Relaxed structures: F-43m YPtSb(100) on Fm-3m AgBr(100)

4 cells of YPtSb(100) on 5 of AgBr(100), with [01-1] along [01-3]; the film is strained by −2.3% and −2.3% in the plane and +2.3% along its normal. The learned potential PET-MAD placed the film on the substrate, for up to three pairs of terminations. DFT then relaxed up to 6 Å on each side of the interface, with the rest of the substrate held and the rest of the film rigid, and the same atoms of each slab alone.

The interface (40 Ag, 40 Br, 28 Pt, 28 Sb and 28 Y atoms), relaxed in r2SCAN+rVV10:
164
Lattice="4.0586 8.1172 0 -8.1172 4.0586 0 0 0 60.48" pbc="T T F"
Br -0.004 0.018 7.816
Br -4.062 4.076 7.816
Br -0.004 4.076 7.816
Br -4.062 8.135 7.816
Br -0.004 8.135 7.816
Ag -2.031 2.046 8.115
Ag -6.089 6.104 8.115
Ag -2.031 6.104 8.115
Ag 2.028 6.104 8.115
Ag -2.031 10.163 8.115
Ag -8.111 4.068 10.674
Ag -4.052 4.068 10.674
Ag 0.006 4.068 10.674
Ag -4.052 8.127 10.674
Ag 0.006 8.127 10.674
Br -2.023 2.041 10.889
Br -6.082 6.1 10.889
Br -2.023 6.1 10.889
Br 2.035 6.1 10.889
Br -2.023 10.158 10.889
Br 0 0 13.707
Ag -2.029 2.029 13.707
Br -4.059 4.059 13.707
Br 0 4.059 13.707
Ag -6.088 6.088 13.707
Ag -2.029 6.088 13.707
Ag 2.029 6.088 13.707
Br -4.059 8.117 13.707
Br 0 8.117 13.707
Ag -2.029 10.146 13.707
Ag 0 0 16.577
Br -2.029 2.029 16.577
Ag -4.059 4.059 16.577
Ag 0 4.059 16.577
Br -6.088 6.088 16.577
Br -2.029 6.088 16.577
Br 2.029 6.088 16.577
Ag -4.059 8.117 16.577
Ag 0 8.117 16.577
Br -2.029 10.146 16.577
Br 0 0 19.446
Ag -2.029 2.029 19.446
Br -4.059 4.059 19.446
Br 0 4.059 19.446
Ag -6.088 6.088 19.446
Ag -2.029 6.088 19.446
Ag 2.029 6.088 19.446
Br -4.059 8.117 19.446
Br 0 8.117 19.446
Ag -2.029 10.146 19.446
Ag 0 0 22.316
Br -2.029 2.029 22.316
Ag -4.059 4.059 22.316
Ag 0 4.059 22.316
Br -6.088 6.088 22.316
Br -2.029 6.088 22.316
Br 2.029 6.088 22.316
Ag -4.059 8.117 22.316
Ag 0 8.117 22.316
Br -2.029 10.146 22.316
Br 0.044 4.217 25.022
Ag -5.911 5.967 25.013
Ag -2.017 1.858 25.115
Br -3.803 3.963 25.194
Ag -2.073 6.147 25.248
Br 3.986 7.985 25.187
Br -4.007 8.25 25.177
Ag -1.934 10.205 25.197
Br -0.057 8.071 25.382
Ag 2.064 6.07 25.747
Ag -0.684 3.108 27.307
Br -6.316 6.003 27.626
Ag -4.944 8.328 28
Br -1.301 10.756 28.124
Ag -4.176 10.921 28.19
Br -2.807 6.535 28.25
Br 2.193 8.829 28.298
Br 0.642 5.449 28.382
Ag -3.054 3.857 28.634
Ag -0.455 8.043 28.732
Pt -2.926 9.121 29.864
Pt -0.842 3.039 30.056
Y -5.809 3.179 31.16
Y 0.292 5.219 31.226
Y -3.943 6.901 31.156
Y 2.154 8.94 31.234
Sb -6.916 6.07 31.386
Sb -4.856 10.111 31.379
Sb -2.861 4.035 31.459
Sb -0.915 8.152 31.475
Pt -3.862 2.02 33.005
Pt -7.905 4.005 32.974
Pt -1.846 6.06 32.996
Pt -5.861 8.099 32.976
Sb -1.819 0.97 34.639
Sb -5.873 3.027 34.641
Sb 0.222 5.053 34.635
Sb -3.857 7.064 34.638
Y -2.816 4.023 34.7
Y -6.894 6.059 34.662
Y -0.807 8.087 34.696
Y -4.84 10.106 34.679
Pt -0.796 3.011 36.335
Pt -4.854 5.04 36.335
Pt 1.234 7.07 36.335
Pt -2.825 9.099 36.335
Y -1.812 0.982 38.014
Y -5.871 3.011 38.014
Sb -2.827 4.026 38.013
Y 0.217 5.04 38.014
Sb -6.886 6.055 38.013
Y -3.842 7.069 38.014
Sb -0.798 8.085 38.013
Sb -4.856 10.114 38.013
Pt -3.84 1.996 39.695
Pt -7.898 4.026 39.695
Pt -1.81 6.055 39.695
Pt -5.869 8.084 39.695
Sb -1.813 0.982 41.373
Sb -5.871 3.011 41.373
Y -2.827 4.026 41.373
Sb 0.217 5.041 41.373
Y -6.886 6.055 41.373
Sb -3.842 7.07 41.373
Y -0.798 8.084 41.373
Y -4.856 10.113 41.373
Pt -0.796 3.011 43.054
Pt -4.854 5.04 43.054
Pt 1.234 7.07 43.054
Pt -2.825 9.099 43.054
Y -1.812 0.982 44.733
Y -5.871 3.011 44.733
Sb -2.827 4.026 44.732
Y 0.217 5.04 44.733
Sb -6.886 6.055 44.732
Y -3.842 7.069 44.733
Sb -0.798 8.085 44.732
Sb -4.856 10.114 44.732
Pt -3.84 1.996 46.414
Pt -7.898 4.026 46.414
Pt -1.81 6.055 46.414
Pt -5.869 8.084 46.414
Sb -1.81 0.981 48.073
Sb -5.87 3.011 48.072
Y -2.824 4.026 48.071
Sb 0.218 5.041 48.072
Y -6.884 6.054 48.072
Sb -3.839 7.069 48.073
Y -0.796 8.083 48.072
Y -4.853 10.114 48.071
Pt -4.854 5.038 49.749
Pt 1.234 7.067 49.749
Pt -0.796 3.01 49.75
Pt -2.825 9.098 49.75
Y -1.726 0.937 51.415
Y -5.957 3.053 51.42
Y 0.131 5.082 51.42
Y -3.756 7.025 51.415
Sb -2.798 4.081 51.458
Sb -6.915 5.992 51.456
Sb -0.827 8.022 51.456
Sb -4.828 10.169 51.458
Pt -3.843 1.991 52.668
Pt -5.872 8.079 52.668

The strained slab of F-43m YPtSb(100) alone (28 Pt, 28 Sb and 28 Y atoms), relaxed in r2SCAN+rVV10:
84
Lattice="4.0586 8.1172 0 -8.1172 4.0586 0 0 0 35.84" pbc="T T F"
Pt -0.811 3.016 6.654
Pt -2.84 9.104 6.654
Sb -2.904 4.062 7.833
Sb -6.835 6.027 7.832
Sb -0.747 8.057 7.832
Sb -4.933 10.15 7.833
Y -5.832 3.12 7.881
Y 0.256 5.149 7.881
Y -3.907 6.97 7.881
Y 2.181 8.999 7.881
Pt -3.855 2 9.571
Pt -7.914 4.029 9.571
Pt -1.826 6.059 9.571
Pt -5.884 8.088 9.571
Sb -1.829 0.979 11.211
Sb -5.881 3.02 11.211
Y -2.833 4.026 11.209
Sb 0.207 5.05 11.211
Y -6.906 6.062 11.208
Sb -3.858 7.067 11.211
Y -0.818 8.092 11.208
Y -4.862 10.113 11.209
Pt -0.811 3.013 12.881
Pt -4.87 5.042 12.881
Pt 1.218 7.072 12.881
Pt -2.841 9.101 12.881
Y -1.828 0.984 14.559
Y -5.887 3.013 14.559
Sb -2.843 4.028 14.559
Y 0.201 5.042 14.559
Sb -6.902 6.058 14.559
Y -3.857 7.072 14.559
Sb -0.814 8.087 14.559
Sb -4.872 10.116 14.559
Pt -3.855 1.998 16.24
Pt -7.914 4.028 16.24
Pt -1.826 6.057 16.24
Pt -5.885 8.086 16.24
Sb -1.828 0.984 17.918
Sb -5.887 3.014 17.918
Y -2.843 4.028 17.919
Sb 0.201 5.043 17.918
Y -6.901 6.057 17.919
Sb -3.858 7.072 17.918
Y -0.813 8.086 17.919
Y -4.872 10.116 17.919
Pt -0.811 3.013 19.6
Pt -4.87 5.042 19.6
Pt 1.218 7.072 19.6
Pt -2.841 9.101 19.6
Y -1.828 0.984 21.279
Y -5.887 3.013 21.279
Sb -2.843 4.028 21.278
Y 0.201 5.042 21.279
Sb -6.902 6.058 21.278
Y -3.857 7.072 21.279
Sb -0.814 8.087 21.278
Sb -4.872 10.116 21.278
Pt -3.855 1.998 22.959
Pt -7.914 4.028 22.959
Pt -1.826 6.057 22.959
Pt -5.885 8.086 22.959
Sb -1.825 0.983 24.618
Sb -5.885 3.014 24.618
Y -2.839 4.028 24.616
Sb 0.202 5.043 24.618
Y -6.899 6.056 24.617
Sb -3.855 7.071 24.618
Y -0.812 8.085 24.617
Y -4.869 10.116 24.616
Pt -0.811 3.012 26.296
Pt -4.87 5.04 26.295
Pt 1.218 7.069 26.295
Pt -2.841 9.1 26.296
Y -1.742 0.939 27.96
Y -5.973 3.055 27.966
Sb -2.814 4.083 28.004
Y 0.115 5.085 27.966
Sb -6.931 5.995 28.002
Y -3.771 7.027 27.96
Sb -0.843 8.024 28.002
Sb -4.844 10.171 28.004
Pt -3.858 1.993 29.213
Pt -5.888 8.081 29.213
